Relaxed crystal structures

MnO (P63mc), relaxed in r2SCANh:
{"group": "P6_3mc", "cell": {"a": 3.333, "c": 5.412}, "sites": [["Mn", "2b", "1/3", "2/3", 0], ["O", "2b", "1/3", "2/3", 0.3761]]}
